Relaxed structures: F-43m AlAs(110) on Ia-3 La2O3(110)

4 cells of AlAs(110) on 1 of La2O3(110), with [1-11] along [1-1-1]; the film is strained by +0.0% and +0.0% in the plane and +0.1% along its normal. The learned potential PET-MAD placed the film on the substrate, for up to three pairs of terminations. DFT then relaxed up to 6 Å on each side of the interface, with the rest of the substrate held and the rest of the film rigid, and the same atoms of each slab alone.

The strained slab of F-43m AlAs(110) alone (36 Al and 36 As atoms), relaxed in r2SCAN+rVV10:
72
Lattice="9.8162 0 0 -3.2721 9.2548 0 0 0 30.24" pbc="T T F"
As 2.715 0.507 6.888
As -0.557 2.821 6.888
As 5.987 5.134 6.888
As 2.715 7.449 6.888
Al 5.023 0.3 7.566
Al 1.75 2.613 7.567
Al -1.522 4.927 7.566
Al 5.023 7.24 7.567
Al 8.55 1.815 9.017
Al 5.277 4.129 9.018
Al 2.005 6.443 9.018
Al -1.267 8.756 9.017
As 6.092 1.81 9.122
As 2.82 4.124 9.122
As -0.452 6.438 9.122
As 6.092 8.751 9.122
As 2.799 0.624 11.088
Al 5.261 0.635 11.129
As -0.472 2.938 11.088
Al 1.989 2.948 11.13
Al -1.283 5.262 11.13
As 6.072 5.251 11.088
As 2.799 7.565 11.088
Al 5.261 7.576 11.13
As 6.086 1.802 13.113
Al 8.54 1.802 13.113
As 2.814 4.115 13.113
Al 5.268 4.115 13.113
As -0.458 6.429 13.113
Al 1.996 6.429 13.113
Al -1.276 8.743 13.113
As 6.086 8.743 13.113
As 2.814 0.645 15.119
Al 5.268 0.645 15.119
As -0.458 2.958 15.119
Al 1.996 2.958 15.119
Al -1.276 5.272 15.119
As 6.086 5.272 15.119
As 2.814 7.586 15.119
Al 5.268 7.586 15.119
As 6.086 1.802 17.125
Al 8.54 1.802 17.125
As 2.814 4.115 17.125
Al 5.268 4.115 17.125
As -0.458 6.429 17.125
Al 1.996 6.429 17.125
Al -1.276 8.743 17.125
As 6.086 8.743 17.125
As 2.798 0.621 19.148
Al 5.259 0.631 19.108
As -0.474 2.934 19.148
Al 1.987 2.945 19.108
As 6.07 5.248 19.148
Al -1.285 5.259 19.108
As 2.798 7.562 19.148
Al 5.259 7.572 19.108
As 6.091 1.806 21.111
As 2.819 4.12 21.111
As -0.453 6.434 21.111
As 6.091 8.747 21.111
Al 8.55 1.812 21.225
Al 5.278 4.125 21.225
Al 2.006 6.439 21.225
Al -1.266 8.753 21.225
Al 5.015 0.295 22.667
Al 1.743 2.608 22.667
Al -1.529 4.922 22.667
Al 5.015 7.236 22.667
As 2.713 0.507 23.347
As -0.559 2.821 23.347
As 5.985 5.134 23.347
As 2.713 7.448 23.347

The interface (36 Al, 36 As, 40 La and 60 O atoms), relaxed in r2SCAN+rVV10:
172
Lattice="9.8162 0 0 -3.2721 9.2548 0 0 0 50.4" pbc="T T F"
O 5.573 0.933 7.113
La 1.867 5.608 7.063
O 4.21 5.542 7.245
O 5.866 8.563 7.159
La 4.71 3.201 7.302
La -1.835 7.83 7.27
O -0.43 5.976 7.353
La 7.859 1.274 7.465
O 2.182 3.456 7.466
O 6.941 3.511 7.56
O -0.828 9.176 8.778
O 2.235 6.875 8.943
La 4.751 7.072 8.861
O -0.577 2.401 9.088
La -1.573 4.601 9.083
La 1.604 9.248 9.134
O 7.155 6.83 9.184
O 7.274 0.117 9.431
La 1.767 2.192 9.396
O 4.268 2.349 9.415
O 7.106 3.474 11.007
O 4.337 5.976 10.996
La -1.453 7.955 10.974
O -0.543 5.659 11.117
La 8.341 1.429 11.172
O 2.224 3.686 11.245
La 1.822 6.041 11.173
O 0.886 0.883 11.324
O 0.866 8.359 11.309
La 4.739 3.617 11.381
La 7.994 4.759 12.925
O -2.488 7.166 12.943
O 4.167 9.246 12.853
O 4.056 2.019 13.064
La 1.636 2.314 13.154
O -0.784 2.609 13.243
La 4.908 6.941 13.154
O 2.488 6.716 13.364
La 1.822 9.123 13.382
O 5.649 4.636 13.454
La 8.367 1.025 14.929
O 2.377 3.726 15
O -0.895 5.52 15.014
O 1.041 0.953 15.089
La 4.722 3.207 15.157
La -1.823 7.834 15.157
O 0.551 8.241 15.225
O 5.993 1.169 15.315
O 5.503 7.937 15.3
La 1.45 5.916 15.386
La 1.45 2.446 16.933
O 5.76 4.558 16.861
O 8.775 2.271 16.95
O 2.721 7.071 17.071
La 4.908 0 17.161
La -1.636 4.627 17.161
O 3.823 2.184 17.251
La 5.095 6.809 17.389
O -2.231 6.984 17.372
O 0.784 4.697 17.461
La 5.095 3.339 18.936
O 1.041 1.318 19.022
O 0.551 8.085 19.007
O 5.993 1.014 19.097
La 8.367 1.421 19.165
La 1.822 6.048 19.165
O 5.503 8.302 19.233
O 7.439 3.735 19.307
O 4.167 5.529 19.322
La -1.823 8.23 19.393
O 0.87 4.574 20.852
La 4.731 0.13 20.956
O 4.069 2.531 20.986
O 7.32 6.653 21.104
La 1.633 2.271 21.222
La 4.906 6.961 21.161
O 2.499 7.232 21.19
O 8.985 2.049 21.411
La -1.454 4.496 21.391
O -0.91 9.219 21.412
La 1.845 5.633 22.895
O 5.695 0.965 23.06
O 4.384 5.563 23.053
O 5.639 8.35 23.123
La 4.745 3.212 23.216
La -1.821 7.888 23.192
O 2.36 3.316 23.308
O 7.125 3.7 23.33
O -0.556 5.868 23.313
La 8.041 1.334 23.503
O 2.547 0.283 24.366
O 2.399 7.214 24.4
O -0.279 2.765 24.611
La 4.646 7.053 24.898
La -1.489 4.643 25.075
La 1.541 9.17 25.06
La 1.821 2.189 25.319
O 4.238 2.269 25.563
O 7.033 6.654 25.566
O 3.941 9.249 25.599
As 3.525 5.04 27.105
As 0.164 7.239 27.134
Al -2.295 7.319 27.138
As 0.262 0.349 27.225
Al 7.689 0.549 27.199
Al 4.588 2.845 27.189
As 6.96 2.846 27.224
Al 1.289 5.292 27.842
As 3.543 1.515 29.071
As 3.474 8.464 29.105
Al 1.086 1.402 29.218
Al 4.307 6.149 29.192
As 6.751 6.146 29.179
Al 1.011 8.42 29.163
As 0.224 3.725 29.285
Al 7.574 3.855 29.287
As 0.214 0.33 31.229
Al 7.564 0.315 31.164
Al 4.307 2.626 31.164
As 6.759 2.633 31.234
Al 1.066 4.981 31.248
As 3.509 4.963 31.195
Al -2.248 7.279 31.194
As 0.215 7.287 31.197
Al 1.04 1.493 33.205
As 3.494 1.493 33.205
As 0.222 3.807 33.205
Al 7.584 3.807 33.205
Al 4.312 6.12 33.205
As 6.766 6.12 33.205
Al 1.04 8.434 33.205
As 3.494 8.434 33.205
As 0.222 0.336 35.211
Al 7.584 0.336 35.211
Al 4.312 2.65 35.211
As 6.766 2.65 35.211
Al 1.04 4.963 35.211
As 3.494 4.963 35.211
Al -2.232 7.277 35.211
As 0.222 7.277 35.211
Al 1.04 1.493 37.217
As 3.494 1.493 37.217
As 0.222 3.807 37.217
Al 7.584 3.807 37.217
Al 4.312 6.12 37.217
As 6.766 6.12 37.217
Al 1.04 8.434 37.217
As 3.494 8.434 37.217
Al 7.594 0.349 39.2
As 0.239 0.359 39.24
Al 4.321 2.663 39.2
As 6.783 2.673 39.24
Al 1.049 4.976 39.2
As 3.511 4.987 39.24
Al -2.223 7.29 39.2
As 0.239 7.3 39.24
As 3.491 1.486 41.203
As 0.219 3.8 41.203
As 6.763 6.114 41.203
As 3.491 8.428 41.203
Al 1.033 1.48 41.317
Al 7.577 3.794 41.317
Al 4.305 6.107 41.317
Al 1.033 8.421 41.317
Al 7.829 0.691 42.759
Al 4.557 3.005 42.759
Al 1.285 5.319 42.759
Al -1.987 7.633 42.759
As 0.318 0.477 43.439
As 6.862 2.791 43.439
As 3.59 5.105 43.439
As 0.318 7.418 43.439
